Relaxed structures from a DFT study of SiH4 adsorbed on α-quartz SiO2(0001) with 9.7 geminal silanols per nm²

They can include metastable forms and reference structures, such as a clean host or a free molecule. Learned potentials proposed many of the starting structures, and made any amorphous part.

A slab (H32O84Si36), relaxed in r2SCAN+rVV10 with the first 56 atoms held:
152
Lattice="12.8783 0 0 -6.4392 11.153 0 0 0 26" pbc="T T F"
O 4.898 0.035 5
H 0.004 0.703 5.009
O 0.299 1.628 5
H 8.283 2.296 5.009
O 8.578 3.221 5
H 3.683 3.89 5.009
O 3.978 4.815 5
H -0.916 5.483 5.009
O -0.621 6.408 5
H 7.363 7.076 5.009
O 7.658 8.001 5
H 2.764 8.669 5.009
O 3.058 9.595 5
H -1.836 10.263 5.009
H 6.634 0.006 5.192
H 2.035 1.599 5.192
H 10.314 3.192 5.192
H 5.714 4.786 5.192
H 1.115 6.379 5.192
H -3.485 7.972 5.192
H 4.794 9.565 5.192
O 7.541 0.274 5.441
O 2.942 1.867 5.441
O -1.658 3.46 5.441
O 6.621 5.053 5.441
O 2.022 6.647 5.441
O -2.578 8.24 5.441
O 5.701 9.833 5.441
Si 4.106 0.968 6.098
Si -0.493 2.562 6.098
Si 7.786 4.155 6.098
Si 3.187 5.748 6.098
Si -1.413 7.341 6.098
Si 6.866 8.935 6.098
Si 2.267 10.528 6.098
O 9.677 0.513 6.697
O 5.077 2.107 6.697
O 0.478 3.7 6.697
O 8.757 5.293 6.697
O 4.157 6.887 6.697
O -0.442 8.48 6.697
O -5.042 10.073 6.697
O -0.869 1.538 7.291
O 7.41 3.131 7.291
O 2.81 4.724 7.291
O -1.789 6.317 7.291
O 6.49 7.911 7.291
O 1.891 9.504 7.291
O -2.709 11.097 7.291
Si 10.744 0.739 7.89
Si 6.144 2.333 7.89
Si 1.545 3.926 7.89
Si -3.054 5.519 7.89
Si 5.224 7.113 7.89
Si 0.625 8.706 7.89
Si -3.974 10.299 7.89
O 6.622 0.914 8.482
O 2.017 2.506 8.483
O 10.296 4.099 8.486
O 5.696 5.693 8.485
O 1.097 7.286 8.484
O -3.502 8.879 8.485
O 4.777 10.472 8.486
O 10.065 1.574 9.095
O 5.466 3.167 9.096
O 0.866 4.761 9.095
O 9.146 6.354 9.095
O 4.544 7.947 9.095
O -0.052 9.541 9.096
O -4.652 11.134 9.096
Si 1.748 1.476 9.699
Si 10.026 3.067 9.7
Si 5.427 4.662 9.699
Si 0.827 6.255 9.699
Si -3.772 7.848 9.7
Si 4.505 9.441 9.7
Si -0.089 11.037 9.697
O 4.897 0.096 10.367
O 0.296 1.683 10.375
O 8.574 3.274 10.377
O 3.975 4.869 10.376
O -0.623 6.465 10.378
O 7.655 8.057 10.377
O 3.053 9.649 10.376
O 7.491 0.12 10.818
O 2.892 1.716 10.816
O -1.71 3.304 10.819
O 6.571 4.899 10.818
O 1.971 6.493 10.817
O -2.629 8.086 10.819
O 5.647 9.675 10.82
Si 4.189 1.032 11.48
Si -0.411 2.625 11.484
Si 7.867 4.217 11.486
Si 3.269 5.812 11.484
Si -1.332 7.406 11.487
Si 6.945 8.996 11.486
Si 2.348 10.591 11.486
O 9.86 0.53 11.989
O 5.256 2.124 11.995
O 0.658 3.722 11.987
O 8.938 5.312 11.989
O 4.339 6.907 11.988
O -0.265 8.503 11.993
O -4.87 10.095 11.993
O 3.739 0.191 12.782
O -0.858 1.796 12.799
O 7.415 3.392 12.8
O 2.819 4.985 12.798
O -1.781 6.575 12.799
O 6.499 8.166 12.8
O 1.898 9.764 12.8
Si 10.771 0.889 13.283
Si 6.169 2.482 13.287
Si 1.571 4.077 13.28
Si -3.029 5.668 13.283
Si 5.248 7.262 13.284
Si 0.649 8.857 13.286
Si -3.947 10.443 13.28
O 6.919 1.234 13.994
O 2.316 2.824 13.983
O -2.288 4.417 13.993
O 5.986 6.011 13.995
O 1.393 7.604 13.991
O -3.207 9.189 13.985
O 5.073 10.793 13.995
H 6.503 0.374 14.201
H 1.906 1.96 14.183
H 10.182 3.549 14.183
H 5.576 5.143 14.185
H 0.983 6.738 14.185
H -3.619 8.324 14.181
H 4.664 9.925 14.184
O 1.575 0.185 14.3
H 8.892 1.59 14.283
O 9.846 1.786 14.291
H 4.291 3.177 14.289
O 5.244 3.378 14.298
H -0.307 4.774 14.286
O 0.647 4.968 14.294
H 7.97 6.367 14.286
O 8.924 6.563 14.293
H 3.37 7.965 14.284
O 4.324 8.161 14.291
H -1.226 9.564 14.291
O -0.27 9.749 14.303
H -5.82 11.146 14.291
H 4.3 0.67 15.454
Si 3.768 0.692 16.838
H 2.756 1.767 16.949
H -3.282 10.532 17.145
H 4.886 0.958 17.773

A slab (H32O84Si36), relaxed in r2SCAN+rVV10 with the first 56 atoms held:
152
Lattice="12.8783 0 0 -6.4392 11.153 0 0 0 26" pbc="T T F"
O 4.898 0.035 5
H 0.004 0.703 5.009
O 0.299 1.628 5
H 8.283 2.296 5.009
O 8.578 3.221 5
H 3.683 3.89 5.009
O 3.978 4.815 5
H -0.916 5.483 5.009
O -0.621 6.408 5
H 7.363 7.076 5.009
O 7.658 8.001 5
H 2.764 8.669 5.009
O 3.058 9.595 5
H -1.836 10.263 5.009
H 6.634 0.006 5.192
H 2.035 1.599 5.192
H 10.314 3.192 5.192
H 5.714 4.786 5.192
H 1.115 6.379 5.192
H -3.485 7.972 5.192
H 4.794 9.565 5.192
O 7.541 0.274 5.441
O 2.942 1.867 5.441
O -1.658 3.46 5.441
O 6.621 5.053 5.441
O 2.022 6.647 5.441
O -2.578 8.24 5.441
O 5.701 9.833 5.441
Si 4.106 0.968 6.098
Si -0.493 2.562 6.098
Si 7.786 4.155 6.098
Si 3.187 5.748 6.098
Si -1.413 7.341 6.098
Si 6.866 8.935 6.098
Si 2.267 10.528 6.098
O 9.677 0.513 6.697
O 5.077 2.107 6.697
O 0.478 3.7 6.697
O 8.757 5.293 6.697
O 4.157 6.887 6.697
O -0.442 8.48 6.697
O -5.042 10.073 6.697
O -0.869 1.538 7.291
O 7.41 3.131 7.291
O 2.81 4.724 7.291
O -1.789 6.317 7.291
O 6.49 7.911 7.291
O 1.891 9.504 7.291
O -2.709 11.097 7.291
Si 10.744 0.739 7.89
Si 6.144 2.333 7.89
Si 1.545 3.926 7.89
Si -3.054 5.519 7.89
Si 5.224 7.113 7.89
Si 0.625 8.706 7.89
Si -3.974 10.299 7.89
O 6.616 0.913 8.486
O 2.023 2.506 8.482
O 10.296 4.099 8.483
O 5.695 5.693 8.486
O 1.097 7.286 8.485
O -3.503 8.879 8.484
O 4.777 10.472 8.485
O 10.066 1.574 9.096
O 5.465 3.168 9.095
O 0.867 4.76 9.096
O 9.145 6.354 9.095
O 4.546 7.948 9.095
O -0.054 9.54 9.095
O -4.651 11.134 9.096
Si 1.751 1.477 9.697
Si 10.027 3.069 9.698
Si 5.426 4.661 9.7
Si 0.828 6.255 9.699
Si -3.772 7.848 9.699
Si 4.507 9.442 9.7
Si -0.094 11.034 9.7
O 4.893 0.088 10.375
O 0.298 1.69 10.367
O 8.575 3.277 10.375
O 3.974 4.868 10.378
O -0.624 6.462 10.375
O 7.656 8.058 10.377
O 3.056 9.651 10.377
O 7.487 0.116 10.82
O 2.891 1.713 10.818
O -1.708 3.309 10.816
O 6.569 4.898 10.819
O 1.971 6.492 10.818
O -2.628 8.086 10.816
O 5.65 9.679 10.819
Si 4.188 1.031 11.486
Si -0.41 2.625 11.48
Si 7.868 4.218 11.484
Si 3.267 5.811 11.486
Si -1.331 7.405 11.483
Si 6.948 8.999 11.487
Si 2.346 10.59 11.487
O 9.848 0.536 11.994
O 5.261 2.124 11.989
O 0.657 3.718 11.995
O 8.937 5.315 11.987
O 4.338 6.905 11.989
O -0.261 8.5 11.987
O -4.863 10.095 11.993
O 3.738 0.204 12.799
O -0.86 1.784 12.782
O 7.421 3.389 12.798
O 2.816 4.985 12.8
O -1.781 6.578 12.797
O 6.498 8.168 12.799
O 1.899 9.759 12.8
Si 10.772 0.884 13.281
Si 6.172 2.482 13.283
Si 1.57 4.075 13.287
Si -3.029 5.67 13.28
Si 5.25 7.261 13.283
Si 0.648 8.855 13.283
Si -3.949 10.449 13.286
O 6.913 1.233 13.995
O 2.32 2.826 13.992
O -2.283 4.418 13.983
O 5.991 6.01 13.993
O 1.386 7.604 13.995
O -3.205 9.197 13.991
O 5.072 10.783 13.986
H 6.503 0.365 14.184
H 1.903 1.967 14.201
H 10.186 3.553 14.184
H 5.582 5.142 14.182
H 0.976 6.736 14.185
H -3.616 8.331 14.184
H 4.661 9.917 14.182
H 0.614 0.003 14.291
O 1.57 0.189 14.303
H 8.9 1.588 14.293
O 9.855 1.779 14.302
H 4.293 3.183 14.283
O 5.247 3.38 14.29
H -0.308 4.769 14.289
O 0.645 4.97 14.299
H 7.972 6.367 14.286
O 8.926 6.561 14.294
H 3.371 7.96 14.286
O 4.325 8.156 14.293
H -1.23 9.558 14.283
O -0.276 9.754 14.29
H -0.287 2.251 15.451
Si -0.801 2.292 16.842
H -1.798 3.381 16.955
H 11.452 0.99 17.168
H 0.331 2.552 17.761

A slab (H32O84Si36), relaxed in r2SCAN+rVV10 with the first 56 atoms held:
152
Lattice="12.8783 0 0 -6.4392 11.153 0 0 0 26" pbc="T T F"
O 4.898 0.035 5
H 0.004 0.703 5.009
O 0.299 1.628 5
H 8.283 2.296 5.009
O 8.578 3.221 5
H 3.683 3.89 5.009
O 3.978 4.815 5
H -0.916 5.483 5.009
O -0.621 6.408 5
H 7.363 7.076 5.009
O 7.658 8.001 5
H 2.764 8.669 5.009
O 3.058 9.595 5
H -1.836 10.263 5.009
H 6.634 0.006 5.192
H 2.035 1.599 5.192
H 10.314 3.192 5.192
H 5.714 4.786 5.192
H 1.115 6.379 5.192
H -3.485 7.972 5.192
H 4.794 9.565 5.192
O 7.541 0.274 5.441
O 2.942 1.867 5.441
O -1.658 3.46 5.441
O 6.621 5.053 5.441
O 2.022 6.647 5.441
O -2.578 8.24 5.441
O 5.701 9.833 5.441
Si 4.106 0.968 6.098
Si -0.493 2.562 6.098
Si 7.786 4.155 6.098
Si 3.187 5.748 6.098
Si -1.413 7.341 6.098
Si 6.866 8.935 6.098
Si 2.267 10.528 6.098
O 9.677 0.513 6.697
O 5.077 2.107 6.697
O 0.478 3.7 6.697
O 8.757 5.293 6.697
O 4.157 6.887 6.697
O -0.442 8.48 6.697
O -5.042 10.073 6.697
O -0.869 1.538 7.291
O 7.41 3.131 7.291
O 2.81 4.724 7.291
O -1.789 6.317 7.291
O 6.49 7.911 7.291
O 1.891 9.504 7.291
O -2.709 11.097 7.291
Si 10.744 0.739 7.89
Si 6.144 2.333 7.89
Si 1.545 3.926 7.89
Si -3.054 5.519 7.89
Si 5.224 7.113 7.89
Si 0.625 8.706 7.89
Si -3.974 10.299 7.89
O 6.615 0.913 8.485
O 2.017 2.506 8.486
O 10.297 4.099 8.486
O 5.702 5.694 8.482
O 1.097 7.285 8.483
O -3.503 8.88 8.487
O 4.777 10.472 8.485
O 10.064 1.573 9.095
O 5.467 3.169 9.095
O 0.868 4.761 9.096
O 9.146 6.354 9.095
O 4.546 7.947 9.097
O -0.054 9.541 9.096
O -4.653 11.134 9.095
Si 1.747 1.475 9.7
Si 10.025 3.067 9.7
Si 5.43 4.664 9.697
Si 0.828 6.256 9.698
Si -3.772 7.848 9.701
Si 4.508 9.441 9.699
Si -0.093 11.035 9.7
O 4.896 0.092 10.379
O 0.295 1.683 10.377
O 8.572 3.275 10.374
O 3.976 4.878 10.366
O -0.624 6.463 10.375
O 7.655 8.055 10.379
O 3.055 9.649 10.375
O 7.49 0.118 10.818
O 2.89 1.712 10.819
O -1.713 3.301 10.821
O 6.57 4.899 10.819
O 1.971 6.498 10.815
O -2.629 8.084 10.819
O 5.651 9.679 10.817
Si 4.187 1.033 11.488
Si -0.414 2.621 11.488
Si 7.867 4.217 11.485
Si 3.268 5.812 11.479
Si -1.33 7.403 11.485
Si 6.947 8.998 11.486
Si 2.348 10.591 11.484
O 9.857 0.533 11.988
O 5.255 2.13 11.994
O 0.649 3.719 11.996
O 8.939 5.31 11.988
O 4.335 6.905 11.995
O -0.261 8.498 11.99
O -4.861 10.093 11.99
O 3.738 0.203 12.8
O -0.861 1.79 12.8
O 7.419 3.388 12.798
O 2.817 4.97 12.78
O -1.779 6.574 12.798
O 6.494 8.174 12.801
O 1.9 9.762 12.798
Si 10.766 0.887 13.285
Si 6.17 2.483 13.286
Si 1.571 4.073 13.284
Si -3.029 5.668 13.282
Si 5.25 7.26 13.286
Si 0.652 8.854 13.283
Si -3.949 10.448 13.285
O 6.913 1.23 13.991
O 2.313 2.822 13.992
O -2.289 4.418 13.995
O 6.007 6.012 13.986
O 1.4 7.603 13.987
O -3.207 9.197 13.992
O 5.064 10.788 13.996
H 6.502 0.364 14.185
H 1.902 1.957 14.189
H 10.18 3.55 14.184
H 5.59 5.154 14.202
H 0.992 6.738 14.187
H -3.617 8.329 14.182
H 4.654 9.921 14.186
O 1.566 0.188 14.296
H 8.888 1.59 14.285
O 9.842 1.785 14.292
H 4.296 3.193 14.292
O 5.252 3.377 14.303
H -0.304 4.778 14.284
O 0.651 4.969 14.3
H 7.97 6.37 14.279
O 8.924 6.566 14.289
H 3.37 7.954 14.284
O 4.325 8.149 14.303
H -1.226 9.552 14.286
O -0.271 9.746 14.295
H -5.827 11.146 14.289
H 3.431 5.458 15.36
Si 3.234 5.662 16.815
H 2.305 6.798 17.015
H 2.662 4.431 17.407
H 4.545 5.963 17.435
